Relaxed structures from a DFT study of these cases:
- a Si dangling bond (backed by three Si, a centre of the Pb family) with added SH near the interface of SiO2 on Si(001) (model 3)
- a Si dangling bond (backed by three Si, a centre of the Pb family) near the interface of SiO2 on Si(001) (model 3)

They can include metastable forms and reference structures, such as a clean host or a free molecule. Learned potentials proposed many of the starting structures, and made any amorphous part.

A periodic cell (H6O69SSi133), relaxed in r2SCAN:
209
Lattice="10.8886 0 0 0 10.8886 0 0.5359 0.1607 30.0152" pbc="T T T"
O 2.817 8.192 0.15
O 8.323 2.706 0.241
Si 4.408 4.104 0.625
Si 1.664 7.099 0.603
Si 3.936 9.315 0.625
Si 1.292 1.285 0.711
Si 9.146 9.099 0.742
Si 7.253 1.562 0.768
Si 9.438 3.774 0.829
Si 7.457 7.378 0.764
Si 2.827 5.408 1.842
Si 5.582 8.21 1.94
Si 2.835 0.035 1.968
Si 8.328 5.519 1.964
Si 0.097 8.207 1.966
Si 5.68 2.77 2.053
Si 8.304 10.845 2.093
Si 0.048 2.616 2.172
Si 4.231 1.387 3.328
Si 1.493 4.087 3.317
Si 4.226 6.762 3.259
Si 1.46 9.569 3.345
Si 6.987 4.165 3.396
Si 9.719 6.791 3.374
Si 6.845 9.567 3.407
Si 9.633 1.267 3.517
Si 2.856 8.154 4.633
Si 2.859 2.741 4.691
Si 0.168 5.434 4.734
Si 5.562 5.47 4.721
Si 8.284 8.169 4.689
Si 5.536 0.042 4.764
Si 8.295 2.74 4.758
Si 0.148 10.848 4.815
Si 1.504 1.379 6.09
Si 6.917 1.395 6.111
Si 4.212 4.098 6.075
Si 9.684 4.079 6.097
Si 1.523 6.817 6.065
Si 6.933 6.825 6.081
Si 4.177 9.519 6.062
Si 9.633 9.498 6.11
Si 8.3 5.444 7.428
Si 2.865 5.461 7.447
Si 0.133 8.147 7.436
Si 5.562 8.188 7.436
Si 2.839 10.887 7.438
Si 0.14 2.721 7.465
Si 5.563 2.751 7.456
Si 8.287 10.901 7.452
Si 4.198 1.375 8.784
Si 9.651 1.366 8.83
Si 1.506 4.086 8.807
Si 6.944 4.098 8.812
Si 4.223 6.824 8.822
Si 9.669 6.788 8.794
Si 1.472 9.53 8.8
Si 6.911 9.552 8.809
Si 8.289 8.155 10.12
Si 2.867 2.729 10.168
Si 8.285 2.734 10.194
Si 11.026 5.43 10.159
Si 5.596 5.458 10.176
Si 2.844 8.192 10.171
Si 5.543 10.934 10.155
Si 11.014 10.883 10.178
Si 1.512 1.358 11.522
Si 6.867 1.4 11.548
Si 4.241 4.088 11.534
Si 9.674 4.091 11.545
Si 1.504 6.784 11.513
Si 6.963 6.818 11.535
Si 9.62 9.503 11.493
Si 4.189 9.592 11.528
Si 10.969 8.106 12.827
Si 5.581 8.227 12.819
Si 8.2 10.842 12.811
Si 11.05 2.711 12.866
Si 2.908 5.457 12.884
Si 8.322 5.455 12.922
Si 5.549 2.772 12.992
Si 2.85 10.933 12.956
Si 9.579 1.315 14.068
Si 1.432 9.451 14.143
Si 1.559 4.069 14.218
Si 4.29 6.886 14.204
Si 6.959 4.156 14.338
Si 9.674 6.807 14.314
Si 6.878 9.527 14.272
Si 4.184 1.419 14.404
Si 10.876 10.772 15.391
Si 8.354 2.674 15.536
Si 2.815 8.163 15.516
Si 11.102 5.409 15.58
Si 8.284 8.196 15.636
Si 5.777 5.755 15.657
Si 5.562 10.907 15.7
Si 3.024 2.998 15.766
O 1.026 0.954 16.077
Si 10.072 3.689 16.761
Si 7.258 1.143 16.947
Si 4.227 4.632 16.875
Si 1.798 6.558 16.898
Si 4.071 9.521 16.911
Si 9.409 9.759 16.915
Si 0.772 2.062 17.233
O 2.274 2.691 17.249
Si 6.998 7.075 17.253
O 3.028 5.618 17.437
O 8.341 10.896 17.447
O 5.03 4.004 18.145
H 9.68 4.081 18.123
H 1.735 9.905 18.051
O 1.084 7.211 18.207
O 10.002 8.985 18.241
O 6.745 1.975 18.257
Si 5.475 8.461 18.377
S 2.872 10.521 18.406
O 11.084 1.273 18.529
Si 6.308 3.391 18.91
O 7.569 4.419 18.951
O 9.592 6.417 18.996
Si 10.63 7.668 18.971
Si 8.017 5.983 19.147
O 6.009 9.785 19.228
O 4.845 7.451 19.52
Si 10.863 1.256 20.127
O 5.818 3.126 20.409
O 9.283 1.178 20.516
O 11.063 8.131 20.458
O 0.636 2.607 20.678
O 7.719 6.309 20.726
Si 5.65 10.366 20.71
O 0.665 10.79 20.713
O 4.689 0.772 20.768
O 3.234 2.912 21.043
Si 4.577 7.63 21.114
Si 4.709 2.316 21.254
O 1.586 4.947 21.394
O 3.047 7.226 21.435
Si 10.94 9.448 21.39
O 7.03 10.838 21.385
O 4.914 9.166 21.518
Si 8.579 0.231 21.64
Si 1.761 3.328 21.576
O 9.358 9.701 21.653
O 5.518 6.657 21.994
Si 7.016 6.09 22.177
Si 2.331 6.062 22.298
O 6.993 4.531 22.641
O 5.21 2.5 22.787
O 0.807 9.195 22.787
O 8.734 0.95 23.07
O 1.48 2.826 23.083
O 3.464 5.237 23.11
O 1.349 6.709 23.399
O 7.726 6.945 23.357
Si 6.205 3.485 23.608
H 1.947 3.228 23.823
Si 0.677 8.072 23.942
O 10.029 7.756 24.241
Si 8.085 1.197 24.52
O 7.206 2.556 24.47
Si 3.915 5.113 24.646
O 5.337 4.36 24.661
Si 8.598 7.211 24.693
O 7.179 10.792 24.934
O 2.745 4.197 25.31
O 4.034 6.567 25.328
O 1.37 8.604 25.283
O 9.317 1.421 25.544
O 8.753 5.808 25.507
O 7.96 8.35 25.664
O 5.44 8.812 25.726
Si 6.886 9.537 25.926
H 2.835 10.59 25.854
O 0.761 2.678 26.163
Si 4.538 7.649 26.424
Si 2.149 9.431 26.433
Si 2.04 3.556 26.614
Si 10.159 2.228 26.653
O 9.363 3.607 26.99
Si 8.981 5.187 26.986
O 3.248 8.394 27.064
O 3.128 2.604 27.332
O 5.305 4.135 27.415
O 6.937 10.156 27.431
O 5.391 6.817 27.534
O 1.095 9.959 27.548
O 1.64 4.771 27.592
O 5.385 1.429 27.73
O 10.193 6.026 27.693
O 7.609 5.367 27.814
O 10.358 1.192 27.891
Si 4.58 2.803 28.008
Si 6.027 5.433 28.093
Si 6.159 0.215 28.489
Si 0.586 5.521 28.556
Si 11.03 10.764 28.576
O 9.921 9.739 29.181
O 1.383 6.722 29.288
H 7.705 7.301 29.346
O 5.098 10.184 29.299
O 7.217 0.916 29.482
O 4.428 3.095 29.596
O 10.915 4.443 29.613
H 2.348 2.389 29.733
O 5.776 5.342 29.701
O 0.97 0.327 29.886

A periodic cell (H6O69SSi133), relaxed in r2SCAN:
209
Lattice="10.8886 0 0 0 10.8886 0 0.5359 0.1607 30.0152" pbc="T T T"
O 8.329 2.702 0.241
O 2.824 8.188 0.151
Si 4.414 4.101 0.626
Si 1.671 7.095 0.605
Si 3.943 9.311 0.626
Si 1.3 1.28 0.713
Si 9.152 9.096 0.741
Si 7.259 1.559 0.769
Si 9.445 3.77 0.828
Si 7.464 7.374 0.763
Si 2.833 5.404 1.843
Si 5.589 8.205 1.94
Si 2.842 0.031 1.97
Si 8.335 5.515 1.964
Si 0.103 8.203 1.966
Si 5.686 2.766 2.054
Si 8.31 10.841 2.093
Si 0.054 2.611 2.172
Si 4.238 1.382 3.329
Si 1.5 4.082 3.317
Si 4.232 6.758 3.26
Si 1.466 9.564 3.346
Si 6.994 4.161 3.396
Si 9.725 6.787 3.375
Si 6.851 9.562 3.408
Si 9.639 1.262 3.517
Si 2.863 8.148 4.634
Si 2.865 2.735 4.692
Si 0.174 5.429 4.734
Si 5.568 5.465 4.721
Si 8.29 8.163 4.69
Si 5.542 0.037 4.765
Si 8.301 2.734 4.758
Si 0.153 10.843 4.815
Si 1.51 1.373 6.091
Si 6.924 1.39 6.111
Si 4.218 4.092 6.076
Si 9.69 4.073 6.097
Si 1.53 6.811 6.065
Si 6.939 6.82 6.081
Si 4.183 9.513 6.062
Si 9.639 9.492 6.111
Si 8.306 5.438 7.428
Si 2.871 5.454 7.448
Si 0.139 8.14 7.437
Si 5.568 8.182 7.436
Si 2.844 10.879 7.438
Si 0.146 2.715 7.465
Si 5.569 2.744 7.456
Si 8.294 10.895 7.453
Si 4.203 1.366 8.781
Si 9.657 1.36 8.83
Si 1.512 4.079 8.808
Si 6.95 4.091 8.812
Si 4.228 6.817 8.823
Si 9.676 6.78 8.795
Si 1.476 9.522 8.802
Si 6.918 9.546 8.81
Si 8.296 8.148 10.119
Si 2.873 2.718 10.166
Si 8.291 2.728 10.195
Si 11.032 5.422 10.161
Si 5.601 5.451 10.176
Si 2.848 8.184 10.173
Si 5.547 10.925 10.154
Si 11.018 10.877 10.18
Si 1.518 1.351 11.524
Si 6.871 1.393 11.546
Si 4.247 4.076 11.53
Si 9.681 4.082 11.548
Si 1.509 6.775 11.517
Si 6.97 6.811 11.533
Si 9.623 9.497 11.495
Si 4.194 9.584 11.529
Si 10.977 8.104 12.829
Si 5.585 8.216 12.818
Si 8.197 10.833 12.812
Si 11.055 2.7 12.87
Si 2.912 5.439 12.881
Si 8.328 5.45 12.922
Si 5.557 2.767 12.991
Si 2.855 10.925 12.956
Si 9.584 1.296 14.068
Si 1.563 4.058 14.226
Si 4.298 6.863 14.193
Si 1.445 9.441 14.151
Si 6.97 4.148 14.339
Si 9.677 6.807 14.311
Si 6.873 9.52 14.275
Si 4.19 1.415 14.401
Si 10.886 10.76 15.398
Si 8.37 2.668 15.534
Si 2.839 8.147 15.505
Si 11.109 5.415 15.575
Si 8.288 8.197 15.636
Si 5.782 5.744 15.658
Si 5.566 10.911 15.709
Si 3.03 2.985 15.776
O 1.009 0.981 16.052
Si 10.081 3.7 16.759
Si 7.268 1.147 16.95
Si 4.231 4.624 16.881
Si 1.808 6.559 16.892
Si 4.08 9.515 16.905
Si 9.417 9.757 16.92
Si 0.769 2.066 17.232
O 2.296 2.643 17.263
Si 7.003 7.072 17.253
O 3.027 5.607 17.439
O 8.346 10.896 17.446
H 9.677 4.088 18.119
O 5.037 4.005 18.153
O 1.096 7.218 18.203
O 9.981 8.974 18.249
O 6.758 1.98 18.259
S 2.81 10.538 18.311
Si 5.496 8.474 18.382
O 11.055 1.289 18.522
Si 6.318 3.392 18.915
O 7.577 4.423 18.956
O 9.608 6.411 19.001
Si 10.639 7.67 18.965
H 2.541 9.405 18.985
Si 8.031 5.985 19.149
O 6.053 9.776 19.247
O 4.83 7.472 19.515
Si 10.866 1.258 20.122
O 5.831 3.124 20.414
O 11.087 8.137 20.45
O 9.29 1.181 20.528
O 0.65 2.605 20.671
O 7.734 6.314 20.728
Si 5.665 10.371 20.716
O 0.674 10.792 20.705
O 4.701 0.772 20.785
O 3.246 2.914 21.042
Si 4.587 7.632 21.116
Si 4.719 2.318 21.258
O 1.596 4.947 21.395
O 3.055 7.228 21.435
Si 10.947 9.451 21.385
O 7.038 10.841 21.408
O 4.914 9.171 21.516
Si 8.589 0.229 21.65
Si 1.771 3.327 21.573
O 9.366 9.697 21.648
O 5.53 6.659 21.987
Si 7.029 6.093 22.177
Si 2.34 6.062 22.3
O 7.004 4.535 22.642
O 5.215 2.508 22.792
O 0.814 9.197 22.782
O 8.755 0.94 23.083
O 1.487 2.823 23.079
O 3.476 5.241 23.11
O 1.357 6.712 23.398
O 7.734 6.95 23.359
Si 6.215 3.49 23.611
H 1.955 3.223 23.819
Si 0.686 8.077 23.94
O 10.038 7.758 24.242
Si 8.094 1.196 24.526
O 7.218 2.557 24.467
Si 3.924 5.114 24.647
O 5.349 4.366 24.664
Si 8.607 7.214 24.695
O 7.181 10.795 24.937
O 2.754 4.195 25.308
O 4.038 6.567 25.33
O 1.381 8.611 25.279
O 8.76 5.811 25.509
O 9.32 1.418 25.556
O 7.969 8.354 25.664
O 5.447 8.81 25.727
Si 6.892 9.538 25.928
H 2.845 10.594 25.859
O 0.767 2.678 26.162
Si 4.544 7.648 26.427
Si 2.157 9.434 26.434
Si 2.047 3.555 26.612
Si 10.167 2.229 26.658
O 9.371 3.609 26.992
Si 8.988 5.189 26.987
O 3.254 8.396 27.065
O 3.134 2.604 27.332
O 5.311 4.133 27.416
O 6.942 10.154 27.433
O 5.397 6.816 27.535
O 1.1 9.959 27.546
O 1.645 4.772 27.588
O 5.39 1.427 27.731
O 10.199 6.028 27.695
O 7.615 5.367 27.815
O 10.37 1.196 27.898
Si 4.586 2.801 28.009
Si 6.033 5.431 28.095
Si 6.164 0.213 28.491
Si 0.592 5.52 28.556
Si 11.037 10.763 28.578
O 9.927 9.738 29.18
O 1.39 6.719 29.289
H 7.711 7.298 29.346
O 5.103 10.182 29.301
O 7.223 0.915 29.483
O 4.433 3.094 29.596
O 10.922 4.438 29.611
H 2.356 2.383 29.734
O 5.782 5.34 29.702
O 0.979 0.32 29.888

A periodic cell (H6O69SSi133), relaxed in r2SCAN:
209
Lattice="10.8886 0 0 0 10.8886 0 0.5359 0.1607 30.0152" pbc="T T T"
O 2.816 8.196 0.145
O 8.321 2.71 0.235
Si 4.404 4.108 0.62
Si 1.663 7.103 0.599
Si 3.935 9.318 0.62
Si 1.291 1.287 0.705
Si 9.144 9.102 0.737
Si 7.251 1.566 0.762
Si 9.436 3.777 0.824
Si 7.455 7.381 0.759
Si 2.825 5.412 1.838
Si 5.581 8.213 1.935
Si 2.834 0.039 1.963
Si 5.678 2.774 2.046
Si 8.326 5.523 1.959
Si 0.095 8.21 1.961
Si 8.302 10.848 2.087
Si 0.047 2.619 2.166
Si 4.23 1.391 3.322
Si 1.491 4.09 3.312
Si 4.224 6.766 3.254
Si 1.458 9.572 3.34
Si 6.985 4.168 3.39
Si 9.717 6.795 3.369
Si 6.843 9.57 3.402
Si 9.631 1.27 3.511
Si 2.855 8.157 4.628
Si 2.858 2.744 4.686
Si 0.166 5.438 4.728
Si 5.56 5.474 4.715
Si 8.282 8.172 4.684
Si 5.534 0.046 4.758
Si 8.294 2.743 4.751
Si 0.146 10.852 4.809
Si 1.503 1.383 6.085
Si 6.916 1.399 6.105
Si 4.211 4.101 6.07
Si 9.682 4.082 6.091
Si 1.522 6.82 6.059
Si 6.932 6.829 6.075
Si 4.176 9.522 6.056
Si 9.632 9.501 6.105
Si 8.3 5.447 7.422
Si 2.864 5.464 7.442
Si 0.132 8.15 7.431
Si 5.562 8.191 7.43
Si 2.837 10.889 7.431
Si 8.287 10.905 7.447
Si 0.139 2.725 7.459
Si 5.562 2.754 7.45
Si 4.195 1.377 8.776
Si 9.65 1.37 8.823
Si 1.505 4.09 8.803
Si 6.944 4.101 8.806
Si 4.222 6.827 8.816
Si 9.669 6.79 8.789
Si 1.471 9.532 8.795
Si 6.911 9.555 8.804
Si 8.29 8.159 10.114
Si 5.539 10.936 10.147
Si 2.867 2.73 10.162
Si 8.285 2.738 10.188
Si 11.026 5.433 10.156
Si 5.595 5.462 10.169
Si 2.843 8.194 10.166
Si 11.014 10.887 10.171
Si 1.511 1.361 11.517
Si 6.863 1.404 11.538
Si 4.241 4.09 11.526
Si 9.674 4.093 11.542
Si 1.504 6.787 11.512
Si 6.963 6.822 11.527
Si 9.62 9.508 11.487
Si 4.188 9.595 11.523
Si 10.974 8.117 12.824
Si 5.58 8.227 12.813
Si 8.191 10.844 12.799
Si 11.048 2.71 12.863
Si 2.906 5.452 12.879
Si 8.323 5.461 12.916
Si 5.551 2.779 12.984
Si 2.849 10.935 12.95
Si 9.572 1.309 14.056
Si 1.44 9.455 14.15
Si 1.558 4.066 14.219
Si 4.293 6.878 14.192
Si 6.965 4.159 14.334
Si 9.674 6.817 14.303
Si 6.874 9.531 14.265
Si 4.184 1.426 14.393
Si 10.873 10.777 15.387
Si 8.366 2.681 15.53
Si 2.831 8.157 15.508
Si 11.105 5.424 15.566
Si 8.287 8.207 15.628
Si 5.779 5.756 15.653
Si 5.564 10.922 15.69
Si 3.024 2.992 15.77
O 0.987 1.011 16.033
Si 10.077 3.715 16.758
Si 7.262 1.156 16.939
Si 4.225 4.634 16.87
Si 1.799 6.564 16.891
Si 4.085 9.521 16.899
Si 9.413 9.769 16.914
Si 0.765 2.079 17.228
Si 7.005 7.08 17.246
O 2.291 2.658 17.26
O 3.023 5.615 17.433
O 8.339 10.905 17.441
O 5.029 4.01 18.143
H 9.668 4.113 18.112
O 1.076 7.209 18.197
O 9.98 8.986 18.241
O 6.744 1.984 18.251
S 2.655 10.341 18.274
Si 5.487 8.471 18.374
O 11.06 1.297 18.52
H 3.468 0.331 18.889
Si 6.311 3.401 18.904
O 7.57 4.429 18.951
O 9.595 6.428 19.01
Si 10.634 7.683 18.966
Si 8.021 5.993 19.147
O 6.023 9.794 19.23
O 4.853 7.465 19.518
Si 10.849 1.278 20.118
O 5.816 3.134 20.402
O 11.073 8.152 20.45
O 9.27 1.202 20.514
O 4.681 0.781 20.73
O 0.628 2.631 20.662
O 7.711 6.315 20.724
Si 5.658 10.377 20.706
O 0.657 10.824 20.722
O 3.226 2.91 21.026
Si 4.579 7.644 21.111
Si 4.705 2.326 21.241
O 1.591 4.962 21.381
O 3.049 7.241 21.429
Si 10.936 9.469 21.378
O 7.02 10.869 21.397
O 4.909 9.185 21.512
Si 8.577 0.246 21.637
Si 1.755 3.343 21.562
O 9.349 9.713 21.629
O 5.517 6.678 21.998
Si 7.011 6.097 22.175
Si 2.331 6.077 22.289
O 6.977 4.537 22.636
O 5.202 2.495 22.774
O 0.792 9.213 22.782
O 8.745 0.951 23.073
O 1.474 2.839 23.068
O 3.462 5.247 23.101
O 1.347 6.725 23.387
O 7.728 6.946 23.355
Si 6.194 3.484 23.6
H 1.934 3.244 23.811
Si 0.673 8.087 23.933
O 10.028 7.761 24.242
Si 8.083 1.2 24.517
O 7.199 2.555 24.456
Si 3.907 5.117 24.638
O 5.322 4.35 24.655
Si 8.598 7.214 24.692
O 7.177 10.794 24.926
O 2.73 4.208 25.299
O 4.036 6.568 25.322
O 1.372 8.618 25.272
O 9.308 1.427 25.547
O 8.751 5.811 25.506
O 7.957 8.353 25.661
O 5.436 8.817 25.72
Si 6.883 9.54 25.921
H 2.839 10.598 25.857
O 0.756 2.682 26.159
Si 4.536 7.652 26.419
Si 2.148 9.438 26.429
Si 2.035 3.561 26.607
Si 10.155 2.233 26.654
O 9.361 3.612 26.992
Si 8.98 5.193 26.985
O 3.244 8.396 27.057
O 3.129 2.612 27.318
O 5.307 4.14 27.409
O 6.933 10.162 27.425
O 5.391 6.822 27.528
O 1.093 9.963 27.542
O 1.638 4.775 27.588
O 5.382 1.434 27.725
O 10.193 6.032 27.69
O 7.608 5.374 27.814
O 10.357 1.196 27.89
Si 4.579 2.809 28
Si 6.026 5.438 28.09
Si 6.156 0.22 28.484
Si 0.585 5.526 28.553
Si 11.028 10.766 28.572
O 9.919 9.741 29.175
O 1.383 6.726 29.284
H 7.703 7.306 29.341
O 5.096 10.188 29.294
O 7.216 0.921 29.476
O 4.421 3.103 29.588
O 10.914 4.447 29.609
H 2.345 2.388 29.724
O 5.771 5.348 29.696
O 0.967 0.327 29.883

A periodic cell (H6O69SSi133), relaxed in HSE06:
209
Lattice="10.8886 0 0 0 10.8886 0 0.5359 0.1607 30.0152" pbc="T T T"
O 2.824 8.186 0.178
O 8.318 2.709 0.272
Si 4.414 4.115 0.636
Si 1.671 7.094 0.626
Si 3.94 9.309 0.65
Si 1.298 1.276 0.727
Si 7.251 1.562 0.788
Si 7.468 7.38 0.797
Si 9.156 9.104 0.762
Si 9.436 3.773 0.853
Si 2.837 5.412 1.864
Si 2.83 0.023 1.989
Si 8.33 5.517 1.992
Si 0.1 8.203 1.983
Si 5.587 8.207 1.962
Si 5.675 2.769 2.065
Si 8.304 10.845 2.109
Si 0.051 2.609 2.184
Si 4.228 1.384 3.338
Si 1.496 4.083 3.326
Si 4.23 6.763 3.278
Si 6.982 4.162 3.41
Si 9.722 6.79 3.391
Si 1.458 9.562 3.364
Si 6.846 9.567 3.421
Si 9.633 1.266 3.529
Si 2.857 8.15 4.646
Si 2.858 2.737 4.699
Si 0.171 5.431 4.741
Si 5.561 5.468 4.734
Si 8.283 8.167 4.697
Si 5.534 0.042 4.771
Si 8.293 2.737 4.764
Si 0.145 10.845 4.825
Si 1.502 1.377 6.095
Si 6.915 1.394 6.114
Si 4.209 4.095 6.081
Si 9.682 4.077 6.098
Si 1.523 6.813 6.071
Si 6.933 6.824 6.086
Si 4.176 9.518 6.066
Si 9.63 9.495 6.116
Si 8.299 5.441 7.427
Si 2.862 5.457 7.45
Si 11.019 8.143 7.435
Si 5.56 8.186 7.436
Si 2.835 10.883 7.437
Si 0.136 2.719 7.464
Si 5.561 2.748 7.455
Si 8.284 10.899 7.452
Si 4.194 1.371 8.776
Si 9.646 1.365 8.825
Si 1.501 4.084 8.804
Si 6.941 4.096 8.806
Si 4.219 6.822 8.819
Si 9.667 6.784 8.789
Si 1.466 9.526 8.796
Si 6.908 9.551 8.806
Si 8.286 8.152 10.109
Si 5.536 10.93 10.145
Si 2.863 2.723 10.156
Si 8.28 2.731 10.186
Si 11.022 5.428 10.153
Si 5.592 5.456 10.165
Si 2.836 8.188 10.164
Si 11.008 10.88 10.168
Si 1.508 1.355 11.507
Si 6.858 1.399 11.535
Si 4.236 4.082 11.515
Si 9.668 4.089 11.532
Si 1.498 6.782 11.507
Si 6.958 6.817 11.518
Si 9.613 9.502 11.48
Si 4.18 9.591 11.514
Si 11.042 2.704 12.845
Si 10.965 8.113 12.815
Si 5.57 8.22 12.797
Si 8.184 10.834 12.792
Si 2.902 5.444 12.864
Si 8.315 5.456 12.901
Si 2.843 10.93 12.938
Si 5.543 2.773 12.973
Si 9.573 1.302 14.037
Si 1.434 9.452 14.135
Si 1.547 4.062 14.197
Si 4.285 6.871 14.174
Si 6.954 4.158 14.315
Si 9.658 6.814 14.288
Si 6.856 9.523 14.252
Si 4.175 1.42 14.379
Si 10.864 10.768 15.372
Si 8.358 2.674 15.494
Si 11.096 5.421 15.537
Si 2.829 8.156 15.486
Si 5.767 5.752 15.637
Si 8.259 8.193 15.613
Si 3.007 2.99 15.746
Si 5.555 10.915 15.679
O 0.972 0.984 16.05
Si 10.063 3.71 16.718
Si 4.21 4.628 16.849
Si 7.257 1.157 16.911
Si 1.79 6.561 16.859
Si 4.075 9.524 16.885
Si 9.39 9.758 16.88
Si 0.748 2.08 17.216
O 2.273 2.654 17.228
Si 6.981 7.075 17.241
O 3.008 5.611 17.401
O 8.33 10.903 17.403
O 5.023 4.012 18.116
H 9.635 4.121 18.062
O 6.746 1.998 18.211
O 1.067 7.215 18.163
O 9.961 8.97 18.199
S 2.817 10.566 18.276
Si 5.478 8.481 18.373
O 11.047 1.337 18.527
Si 6.298 3.399 18.882
O 7.554 4.43 18.939
Si 10.618 7.677 18.93
H 2.499 9.432 18.923
O 9.586 6.422 18.985
Si 8.014 5.986 19.14
O 6.035 9.78 19.235
O 4.823 7.482 19.512
Si 10.854 1.283 20.124
O 5.802 3.12 20.374
O 11.074 8.162 20.403
O 9.282 1.205 20.536
O 0.636 2.62 20.693
O 7.73 6.302 20.721
Si 5.654 10.377 20.702
O 0.657 10.808 20.686
O 4.686 0.773 20.77
O 3.231 2.915 21.045
Si 4.589 7.642 21.112
Si 4.706 2.318 21.238
O 1.595 4.953 21.416
O 3.063 7.226 21.436
Si 10.929 9.463 21.35
O 7.028 10.854 21.382
O 4.909 9.181 21.508
Si 8.577 0.236 21.637
Si 1.765 3.334 21.587
O 9.35 9.705 21.609
O 5.544 6.685 21.985
Si 7.033 6.099 22.174
Si 2.34 6.075 22.308
O 6.982 4.545 22.642
O 0.787 9.204 22.749
O 5.216 2.508 22.763
O 8.739 0.912 23.084
O 1.489 2.827 23.091
O 3.47 5.259 23.126
O 1.356 6.74 23.393
O 7.757 6.941 23.355
Si 6.2 3.486 23.597
H 1.94 3.238 23.833
Si 0.68 8.104 23.925
O 10.042 7.778 24.256
O 7.21 2.554 24.441
Si 8.086 1.198 24.522
O 5.324 4.334 24.661
Si 3.917 5.112 24.658
Si 8.612 7.226 24.697
O 7.173 10.808 24.961
O 1.389 8.666 25.243
O 2.736 4.214 25.322
O 4.062 6.559 25.34
O 9.315 1.443 25.54
O 8.772 5.834 25.524
O 7.958 8.367 25.653
O 5.443 8.814 25.751
Si 6.884 9.547 25.942
H 2.857 10.616 25.897
O 0.765 2.682 26.177
Si 4.539 7.647 26.438
Si 2.152 9.447 26.432
Si 2.04 3.563 26.626
Si 10.159 2.236 26.655
O 9.37 3.618 26.991
Si 8.99 5.198 26.996
O 3.235 8.386 27.05
O 3.138 2.621 27.337
O 5.326 4.133 27.43
O 6.927 10.162 27.448
O 1.083 9.951 27.542
O 1.632 4.765 27.613
O 5.384 6.816 27.553
O 10.199 6.026 27.717
O 5.377 1.431 27.766
O 7.614 5.382 27.815
O 10.352 1.184 27.88
Si 4.584 2.813 28.023
Si 6.034 5.436 28.106
Si 6.158 0.217 28.514
Si 0.587 5.517 28.581
Si 11.031 10.765 28.574
O 9.933 9.745 29.204
O 1.393 6.706 29.317
O 5.107 10.184 29.332
H 7.72 7.292 29.382
O 7.217 0.919 29.503
O 4.416 3.123 29.604
O 10.909 4.448 29.639
O 5.788 5.344 29.712
H 2.389 2.385 29.777
O 0.982 0.344 29.867
